Relaxed surfaces of K2Zn2HgGeTe6 (C2/c)

Miller indices refer to the conventional cell with roughly a = 12.2 Å, b = 12.2 Å, c = 22.5 Å, beta = 97.8°. A slab's termination, or an adsorbate's site, needn't be the most stable one. Unless it was free, the lattice is the bulk crystal's, which may come from another functional.

A (001) slab (4 Ge, 4 Hg, 8 K, 24 Te and 8 Zn atoms), relaxed in r2SCAN:
48
Lattice="8.6579 0 0 -0.0565 8.6577 0 0 0 35.8266" pbc="T T F"
Te 8.597 7.361 7.709
Te 4.153 7.826 7.706
K 4.298 2.936 8.816
K 8.507 3.604 8.82
Ge 2.047 7.595 9.193
Zn 6.373 7.594 9.273
Te 1.991 1.132 10.661
Te 6.601 1.143 10.668
Te 2.166 5.4 10.66
Te 6.201 5.392 10.675
Zn 8.604 1.075 12.34
Hg 4.347 1.196 12.333
Hg 8.47 5.329 12.323
Zn 4.201 5.454 12.353
Te 8.476 3.086 13.997
Te 4.32 3.439 14.009
Te 4.262 7.511 14.024
Te 8.481 7.674 14.005
Zn 2.066 3.256 15.271
Ge 2.036 7.596 15.413
K 6.125 1.149 16.113
K 6.687 5.376 16.069
Te 2.323 1.055 16.896
Te 1.761 5.468 16.884
Te 6.841 3.189 18.943
Te 6.279 7.603 18.931
K 2.477 7.509 19.714
K 1.915 3.281 19.758
Ge 6.565 1.062 20.414
Zn 6.536 5.401 20.555
Te 0.121 0.984 21.822
Te 4.339 1.147 21.803
Te 4.281 5.218 21.818
Te 0.126 5.572 21.83
Zn 4.4 3.204 23.474
Hg 0.131 3.329 23.504
Hg 4.254 7.462 23.494
Zn -0.002 7.583 23.487
Te 2.4 3.266 25.152
Te 6.435 3.258 25.167
Te 2 7.514 25.159
Te 6.61 7.526 25.165
Zn 2.229 1.064 26.554
Ge 6.554 1.063 26.634
K 0.095 5.053 27.007
K 4.303 5.722 27.011
Te 4.448 0.832 28.121
Te 0.005 1.296 28.118

A (11-1) slab (8 Ge, 8 Hg, 16 K, 48 Te and 16 Zn atoms), relaxed in r2SCAN:
96
Lattice="8.6579 0 0 -2.1066 23.2614 0 0 0 32.7199" pbc="T T F"
Te 7.588 4.964 7.719
Te 3.423 5.029 8.116
Zn 1.131 6.02 8.411
Te 0.987 16.941 8.763
Te 5.529 17.12 8.978
K 5.708 7.508 9.265
Te 0.803 8.456 9.591
Hg 3.203 15.926 9.999
Zn -1.038 15.995 10.011
Te 3.339 20.452 10.029
K 7.546 0.131 10.164
Hg 7.441 4.342 10.349
Te -1.069 20.504 10.342
Zn 3.264 4.226 10.523
Zn 1.144 18.907 10.557
K 1.697 11.589 10.667
Ge 5.441 19.101 10.729
Te 5.285 11.124 10.81
K 1.184 23.145 10.83
Te 1.153 2.647 11.128
Te 5.304 2.639 11.09
Te -0.902 14.331 11.943
Ge 1.04 7.695 12.024
Te 3.281 6.336 12.211
Te 3.267 14.416 12.287
Te 7.476 6.372 12.451
Ge 5.507 12.994 12.458
Te 1.319 18.323 13.102
Te 5.433 18.294 13.228
Ge 1.072 1.856 13.61
Zn 5.456 1.983 13.591
K 5.111 9.025 13.702
Te 1.304 9.718 13.654
Zn 3.325 16.735 13.687
Hg -0.834 16.668 13.762
Te 7.634 0.318 13.855
Te 3.204 0.478 14.302
K -0.967 20.813 14.526
Zn 7.574 5.299 14.853
Hg 3.342 5.388 14.853
K 0.806 13.089 14.912
Te 5.768 12.336 14.952
K 3.285 20.936 14.994
Te 1.001 3.763 15.412
Te 5.553 3.763 15.47
Te 3.18 15.703 16.061
Zn 1.115 8.743 16.172
Te 7.511 7.471 16.338
Te -0.96 15.79 16.381
Zn 5.436 14.519 16.548
Te 3.371 7.558 16.659
Te 0.998 19.498 17.25
Te 5.551 19.499 17.308
K 3.266 2.325 17.726
K 5.746 10.172 17.808
Te 0.784 10.925 17.768
Hg 3.21 17.873 17.867
Zn -1.023 17.963 17.866
K 7.518 2.449 18.194
Te 3.347 22.783 18.418
Te -1.083 22.944 18.865
Zn 3.227 6.526 19.033
Hg 7.385 6.594 18.958
K 1.44 14.237 19.018
Te 5.247 13.543 19.066
Zn 1.095 21.279 19.129
Ge 5.479 21.405 19.11
Te 1.118 4.967 19.492
Te 5.232 4.938 19.618
Ge 1.044 10.268 20.262
Te -0.925 16.89 20.269
Te 3.284 8.845 20.432
Te 3.271 16.926 20.509
Ge 5.511 15.567 20.696
Te 7.453 8.93 20.777
Te 1.248 20.622 21.63
Te 5.398 20.614 21.592
K 5.367 0.116 21.89
Te 1.266 12.137 21.91
Ge 1.11 4.16 21.991
K 4.855 11.673 22.052
Zn 5.407 4.355 22.163
Zn 3.287 19.036 22.197
Te 7.621 2.758 22.378
Hg -0.89 18.919 22.371
K -0.995 23.131 22.555
Te 3.213 2.809 22.691
Hg 3.348 7.335 22.721
Zn 7.589 7.266 22.709
Te 5.749 14.806 23.129
K 0.843 15.753 23.455
Te 1.022 6.141 23.742
Te 5.564 6.321 23.957
Zn 5.421 17.242 24.309
Te 3.128 18.233 24.604
Te -1.036 18.297 25.001

A (110) slab (8 Ge, 8 Hg, 16 K, 48 Te and 16 Zn atoms), relaxed in r2SCAN:
96
Lattice="8.6579 0 0 -2.0501 22.4024 0 0 0 32.111" pbc="T T F"
Te 5.263 4.364 7.479
Te 1.127 4.264 7.702
K 6.996 11.939 8.129
Te 1.416 10.525 8.386
Zn 3.234 5.545 8.505
Hg 7.447 5.676 8.477
Te 3.194 15.613 8.466
Te -0.938 15.371 8.903
Te 7.581 1.202 9.409
Zn 5.334 14.717 9.429
Zn 5.423 2.851 9.655
Ge 1.027 2.674 9.799
Te 3.202 1.242 9.878
K 3.28 20.732 10.046
Te 3.432 7.513 10.112
Te 7.556 7.684 10.326
Ge 1.232 8.975 10.342
K -1.044 21.005 10.402
K 1.525 13.282 10.592
Te 5.071 12.464 10.993
Hg 3.151 16.59 11.01
Zn -1.018 16.72 11.095
Te 1.008 18.406 11.3
Te 5.522 18.383 11.38
Te 5.618 3.933 12.014
Te 0.985 3.968 12.079
Zn 7.581 5.676 12.137
Hg 3.392 5.61 12.261
K 5.074 9.394 12.729
Te 1.361 10.119 12.665
Ge 5.486 13.659 13.231
Te -0.945 15.035 13.178
Te 3.254 15.031 13.426
Zn 1.164 19.521 13.642
Te 3.377 21.184 13.605
K 3.3 1.74 13.712
Ge 5.5 19.662 13.661
Te -1.041 21.171 13.98
K 7.501 1.614 14.23
Te 7.457 7.026 14.352
Zn 1.061 8.277 14.613
Te 3.292 6.938 14.704
Te 5.775 11.952 15.162
K 0.886 12.758 15.187
Zn 3.348 16.548 15.586
Hg -0.907 16.435 15.66
Te 1.306 18.162 15.841
Te 5.428 18.171 15.816
Te 1.123 3.434 16.295
Te 5.245 3.443 16.27
Zn 3.203 5.057 16.525
Hg 7.458 5.17 16.451
K 5.665 8.847 16.924
Te 0.777 9.653 16.949
Te 3.259 14.667 17.407
Zn 5.491 13.328 17.498
Te -0.905 14.579 17.759
K -0.95 19.991 17.881
Te 7.593 0.434 18.131
K 3.252 19.865 18.399
Te 3.174 0.421 18.506
Ge 1.052 1.943 18.45
Zn 5.388 2.084 18.469
Te 3.298 6.574 18.685
Te 7.496 6.57 18.933
Ge 1.065 7.946 18.88
Te 5.19 11.486 19.446
K 1.477 12.21 19.382
Hg 3.159 15.995 19.851
Zn -1.03 15.929 19.974
Te 5.567 17.637 20.032
Te 0.934 17.672 20.097
Te 1.03 3.222 20.731
Te 5.543 3.199 20.811
Zn 7.57 4.885 21.016
Hg 3.4 5.015 21.101
Te 1.48 9.141 21.118
K 5.026 8.323 21.519
K 7.595 0.6 21.709
Ge 5.319 12.63 21.769
Te -1.005 13.921 21.785
Te 3.119 14.092 21.999
K 3.271 0.873 22.065
Te 3.35 20.363 22.233
Ge 5.524 18.931 22.312
Zn 1.128 18.753 22.456
Zn 1.217 6.888 22.682
Te -1.03 20.402 22.702
Te 7.489 6.234 23.208
Te 3.357 5.992 23.645
Hg -0.896 15.928 23.634
Zn 3.318 16.06 23.606
Te 5.136 11.08 23.725
K -0.445 9.666 23.982
Te 5.424 17.341 24.409
Te 1.289 17.241 24.632

A (11-2) slab (8 Ge, 8 Hg, 16 K, 48 Te and 16 Zn atoms), relaxed in r2SCAN with the first 38 atoms held:
96
Lattice="8.6579 0 0 -2.1631 27.0227 0 0 0 29.0504" pbc="T T F"
Te 7.507 9.3 12.026
Te -1.314 16.909 12.134
Te 0.87 13.078 12.421
Te 5.459 13.091 12.445
Te 3.183 17.125 12.43
Te 3.084 9.605 12.462
Te 0.624 20.64 12.475
K 1.346 24.125 12.557
K 5.562 19.914 12.854
Te 1.091 0.049 13.127
Te 7.417 4.109 13.136
Te 5.141 23.532 13.08
Te 3.367 4.116 13.166
Te 5.305 0.126 13.283
K 1.053 6.853 13.453
Zn 5.371 2.673 14.021
K 5.276 7.17 13.976
Ge 5.372 25.953 13.988
Hg 1.113 2.764 14.124
Hg -1.339 16.782 14.927
Zn 3.061 16.873 15.029
K 3.156 12.376 15.074
Ge 0.897 20.616 15.062
K 7.378 12.693 15.598
Te 3.127 19.42 15.767
Te 1.014 15.437 15.915
Te 5.065 15.43 15.884
Te -1.317 19.497 15.923
Te 1.128 23.036 15.97
K 0.707 26.655 16.196
K 4.922 22.443 16.493
Te 5.249 2.421 16.62
Te 2.973 6.455 16.605
Te 7.562 6.468 16.629
Te 5.348 9.941 16.588
Te 5.645 25.928 16.576
Te 1.088 2.637 16.917
Te 0.925 10.246 17.024
Ge 1.017 15.968 7.52
Zn 3.143 12.135 8.55
Hg 7.266 12.325 8.465
Te 3.229 14.632 8.541
Te 5.174 10.536 8.597
K 7.488 7.741 8.784
Te 1.011 10.643 8.766
Te 7.446 14.959 8.765
Te 1.232 18.234 8.851
K -0.251 21.425 8.855
Te 4.116 25.082 8.891
Te -1.745 25.128 9.171
K 4.862 17.682 9.315
Te 3.049 1.426 9.392
Te 7.619 1.806 9.388
K 3.208 7.828 9.452
Te 5.351 5.202 9.582
Te 5.17 20.952 9.613
Te 1.027 5.367 9.922
Hg 5.39 0.311 10.397
Zn 0.902 0.399 10.492
Ge 7.501 4.084 10.527
Zn 5.293 23.285 10.49
Zn 3.211 3.723 10.587
Zn 5.33 10.787 11.305
Ge 0.938 10.702 11.433
Zn 7.468 14.446 11.389
Hg 3.257 14.556 11.397
Zn 0.939 18.098 11.496
Zn 7.493 1.448 17.554
Ge 7.493 8.844 17.617
Hg 5.175 4.99 17.653
Zn 0.964 5.1 17.661
Zn 3.102 8.759 17.745
Ge 0.931 15.462 18.523
Zn 5.221 15.823 18.463
Zn -1.128 19.147 18.558
Zn 0.976 23.284 18.561
Hg 3.042 19.235 18.654
Te 7.405 14.179 19.129
Te 1.099 25.617 19.437
Te 3.081 14.344 19.468
K 5.224 11.718 19.598
K 3.57 1.864 19.736
Te 0.813 17.74 19.662
Te 5.383 18.12 19.658
Te -0.644 21.441 19.879
Te 7.2 1.312 20.199
Te 2.153 21.487 20.16
K 6.52 25.143 20.196
Te 0.986 4.587 20.285
Te 7.421 8.903 20.284
K 0.944 11.805 20.267
Te 5.203 4.914 20.509
Zn 5.289 7.411 20.501
Te 3.258 9.01 20.453
Hg 1.166 7.221 20.585
Ge 7.415 3.578 21.53
